Relaxed structures from a DFT study of Si at the Σ5 (310)[001] symmetric tilt grain boundary in fcc Al

They can include metastable forms and reference structures, such as a clean host or a free molecule. Learned potentials proposed many of the starting structures, and made any amorphous part.

A slab (Al175Si), relaxed in r2SCAN with the first 24 atoms held:
176
Lattice="7.9893 6.3161 0 -7.9893 6.3161 0 0 0 40.44" pbc="T T F"
Al -0.998 3.526 19.047
Al 2.997 3.526 19.047
Al -0.998 9.842 19.047
Al 2.997 9.842 19.047
Al -2.995 5.48 19.573
Al 0.999 5.48 19.573
Al 4.994 5.48 19.573
Al 0.999 11.796 19.573
Al -2.995 2.933 20.843
Al 0.999 2.933 20.843
Al -2.995 9.249 20.843
Al 0.999 9.249 20.843
Al -0.998 0.877 21.005
Al -4.992 7.193 21.005
Al -0.998 7.193 21.005
Al 2.997 7.193 21.005
Al -2.995 5.362 22.151
Al 0.999 5.362 22.151
Al 4.994 5.362 22.151
Al 0.999 11.678 22.151
Al -0.998 3.425 22.66
Al 2.997 3.425 22.66
Al -0.998 9.741 22.66
Al 2.997 9.741 22.66
Al -0.991 3.567 6.561
Al 3.003 3.566 6.561
Al -0.991 9.883 6.561
Al 3.003 9.882 6.561
Al -2.988 5.397 7.041
Al 1.008 5.397 7.041
Al 5.002 5.396 7.041
Al 1.008 11.713 7.039
Al -0.99 1.017 7.596
Al -4.985 7.333 7.595
Al -0.991 7.333 7.596
Al 3.004 7.333 7.596
Al -2.988 2.885 8.355
Al 1.007 2.885 8.354
Al -2.988 9.201 8.354
Al 1.007 9.201 8.354
Al -4.988 4.797 9.002
Al -0.993 4.797 9.002
Al 3.001 4.797 9.002
Al -0.993 11.113 9.002
Al -6.983 6.681 9.562
Al -2.989 6.681 9.563
Al 1.006 6.681 9.563
Al 5 6.681 9.563
Al -0.992 2.227 10.222
Al -4.987 8.544 10.221
Al -0.992 8.544 10.222
Al 3.003 8.544 10.221
Al -2.991 4.117 10.87
Al 1.004 4.117 10.87
Al 4.999 4.117 10.87
Al 1.005 10.433 10.87
Al -4.984 6.024 11.488
Al -0.99 6.024 11.488
Al 3.004 6.024 11.488
Al 6.999 6.024 11.488
Al 1.005 1.596 12.11
Al -2.99 7.912 12.11
Al 1.004 7.912 12.11
Al 4.999 7.912 12.11
Al -0.993 3.501 12.752
Al 3.002 3.502 12.752
Al -0.992 9.817 12.752
Al 3.002 9.818 12.752
Al -2.992 5.416 13.377
Al 1.003 5.417 13.378
Al 4.997 5.417 13.377
Al 1.003 11.732 13.377
Al -0.997 0.994 14.019
Al -4.992 7.311 14.019
Al -0.997 7.311 14.019
Al 2.997 7.311 14.019
Al -2.994 2.893 14.643
Al 1.002 2.892 14.643
Al -2.993 9.209 14.642
Al 1.001 9.208 14.642
Al -4.988 4.796 15.268
Al -0.994 4.797 15.268
Al 3.001 4.797 15.268
Al -0.994 11.112 15.268
Al -6.985 6.692 15.903
Al -2.991 6.692 15.902
Al 1.004 6.692 15.902
Al 4.999 6.692 15.902
Al -0.995 2.264 16.552
Al -4.99 8.58 16.552
Al -0.995 8.579 16.552
Al 2.999 8.579 16.552
Al -2.992 4.157 17.125
Al 1.003 4.157 17.125
Al 4.997 4.156 17.125
Al 1.003 10.471 17.125
Al -4.991 6.08 17.802
Al -0.996 6.081 17.802
Al 2.998 6.08 17.802
Al 6.993 6.08 17.802
Al 1 1.625 18.453
Al -2.996 7.942 18.453
Al 0.999 7.942 18.452
Al 4.993 7.941 18.452
Al 1.002 1.54 23.235
Al -2.995 7.856 23.232
Al 1.002 7.855 23.232
Al 4.994 7.856 23.234
Al -4.993 5.987 23.892
Al -0.997 5.988 23.892
Al 2.999 5.987 23.892
Al 6.993 5.989 23.889
Al -2.994 4.052 24.573
Al 0.999 4.052 24.572
Al 4.995 4.053 24.574
Al 1.001 10.369 24.575
Al -0.998 2.169 25.16
Al -4.994 8.484 25.158
Al -0.998 8.487 25.158
Al 2.997 8.484 25.158
Al -6.993 6.596 25.796
Al -2.997 6.599 25.791
Al 0.997 6.599 25.791
Al 4.992 6.595 25.794
Al -4.997 4.696 26.427
Al -1.002 4.694 26.425
Al 2.993 4.696 26.424
Al -1.002 11.013 26.427
Al -2.998 2.794 27.064
Al 0.997 2.794 27.064
Al -3.001 9.109 27.062
Al 1 9.11 27.064
Al -0.999 0.88 27.691
Al -4.994 7.201 27.685
Al -0.999 7.199 27.688
Al 2.998 7.201 27.685
Al -2.998 5.295 28.326
Al 1.003 5.296 28.326
Al 4.993 5.3 28.335
Al 1.002 11.615 28.334
Al -0.995 9.729 28.942
Al -0.995 3.399 28.954
Al 3.006 3.404 28.959
Al 2.994 9.719 28.957
Al 1.003 1.498 29.579
Al -2.994 7.81 29.583
Al 0.996 7.81 29.584
Al 4.989 7.814 29.579
Al -4.998 5.927 30.219
Al -1 5.92 30.203
Al 2.999 5.927 30.219
Al 6.991 5.926 30.23
Al -2.99 4.067 30.882
Al 0.992 4.068 30.881
Al 5 4.059 30.895
Al 0.991 10.374 30.896
Al -1.001 2.173 31.44
Al -4.989 8.504 31.447
Al -1 8.489 31.422
Al 2.989 8.505 31.448
Al -6.983 6.585 32.097
Al -2.998 6.575 32.09
Al 1.002 6.577 32.091
Al 4.989 6.585 32.097
Al -4.998 4.719 32.849
Al -1 4.739 32.844
Al 2.998 4.72 32.848
Al -0.998 11.032 32.862
Al -2.986 2.797 33.403
Al 0.987 2.796 33.402
Al -2.959 9.071 33.421
Al 0.96 9.072 33.423
Si -1 7.254 33.688
Al -1 0.955 33.887
Al -4.995 7.287 33.886
Al 2.996 7.287 33.886
